Crystal record: CdGaAsO (R3m)

CdGaAsO was derived from CdGaAsS (R3m; itself a constructed crystal) by replacing S by O.

Method
Structure relaxed by r2SCAN in a DFT program. Relaxed separately: the hybrid HSE06, PBEsol and the machine-learned potential MACE-MPA-0.

Computing times, on virtual CPUs of a shared AMD EPYC server
Method | k-points | One run
r2SCAN | 12×12×12 | 97 s on 1 CPU
PBEsol | 12×12×12 | 65 s on 1 CPU
r2SCAN (second run) | 12×12×12 | 66 s on 1 CPU
HSE06 | 11×11×11 | 72 s on 8 CPUs
MACE-MPA-0 | n/a | under 1 s on 1 CPU
One run is the wall time to compute the 4-atom cell from scratch, at fixed geometry with those k-points, plus any analysis of its bands, orbitals and charges, which differs between methods.

HSE06 tends to make a metal's bands too wide and its moments too large, so a GGA is often nearer to measurement. The density of states is a broadened average over interpolated bands, and can be 20% or more from the value at the Fermi level itself.

Structure
The crystal is trigonal, R3m (No. 160, hexagonal axes), with a = 3.857 Å, c = 18.170 Å. Its sites are O 3a (0, 0, 0.6165); Ga 3a (0, 0, 0.5126); As 3a (0, 0, 0.1314); Cd 3a (0, 0, 0.9880).

Properties
Property | r2SCAN | HSE06 | PBEsol | MACE-MPA-0
Formation energy (eV/atom) | −0.852 | −0.781 | −0.700 | −0.763
Volume per atom (Å³) | 19.51 | 19.66 | 19.33 | 20.13
Bulk modulus (GPa) | n/a | n/a | n/a | 70
Density of states at E_F (states/eV per atom) | 0.07 | 0.04 | 0.11 | n/a
Highest phonon at Γ (cm⁻¹) | 529 | 536 | 516 | 472

It has no band gap in r2SCAN, and the states at the Fermi level are mainly As p. It has none in HSE06 either.

Stability
At 0 K, r2SCAN finds no imaginary vibration at the zone centre.